Relaxed point defects in Ti8C3N (P63mc)

Each is one defect in a periodic cell, named by the atoms that it adds and removes. Nearby atoms may have rearranged, and its site needn't be the most stable one. Unless it was free, the lattice is the bulk crystal's, which may come from another functional.

One N vacancy (C18N5Ti48), relaxed in r2SCAN:
71
Lattice="0 0 9.8418 9.0629 5.2325 0 -9.0629 5.2325 0" pbc="T T T"
C 0 1.749 1.113
C -7.55 4.36 1.116
C -4.533 4.358 1.116
C -1.506 4.358 1.113
C 1.506 4.358 1.113
C 4.533 4.358 1.116
C 7.55 4.36 1.116
C -3.02 6.979 1.116
C 3.02 6.979 1.116
Ti 0 3.488 2.232
Ti -1.485 0.865 2.341
Ti 1.485 0.865 2.341
Ti -6.042 3.488 2.266
Ti -3.015 3.514 2.341
Ti 3.015 3.514 2.341
Ti 6.042 3.488 2.266
Ti -4.51 6.092 2.339
Ti -1.53 6.087 2.341
Ti 1.53 6.087 2.341
Ti 4.51 6.092 2.339
Ti 0 8.746 2.339
N -3.015 1.748 3.528
N 3.015 1.748 3.528
N 0 6.969 3.528
Ti -4.451 2.572 4.797
Ti -1.585 2.573 4.807
Ti 1.585 2.573 4.807
Ti 4.451 2.572 4.797
Ti -6.044 5.324 4.797
Ti 0 5.318 4.807
Ti 6.044 5.324 4.797
Ti -1.432 7.801 4.797
Ti 1.432 7.801 4.797
Ti -3.022 5.233 4.916
Ti 3.022 5.233 4.916
Ti 0 10.464 4.916
C -3.024 3.491 6.038
C 3.024 3.491 6.038
C -7.553 6.1 6.038
C -4.542 6.11 6.037
C -1.515 6.106 6.038
C 1.515 6.106 6.038
C 4.542 6.11 6.037
C 7.553 6.1 6.038
C 0 8.709 6.037
Ti -2.999 1.757 7.198
Ti 2.999 1.757 7.198
Ti 0 6.952 7.198
Ti 0 1.686 7.287
Ti -4.52 4.377 7.256
Ti -1.56 4.389 7.287
Ti 1.56 4.389 7.287
Ti 4.52 4.377 7.256
Ti -3.03 6.959 7.256
Ti 3.03 6.959 7.256
Ti -1.49 9.594 7.256
Ti 1.49 9.594 7.256
N -6.042 3.488 8.449
N 6.042 3.488 8.449
Ti -1.486 2.63 9.721
Ti 1.486 2.63 9.721
Ti -6.04 5.142 9.719
Ti 6.04 5.142 9.719
Ti 0 5.204 9.721
Ti -4.452 7.892 9.719
Ti -1.588 7.896 9.719
Ti 1.588 7.896 9.719
Ti 4.452 7.892 9.719
Ti 0 0.016 9.83
Ti -3.007 5.225 9.83
Ti 3.007 5.225 9.83
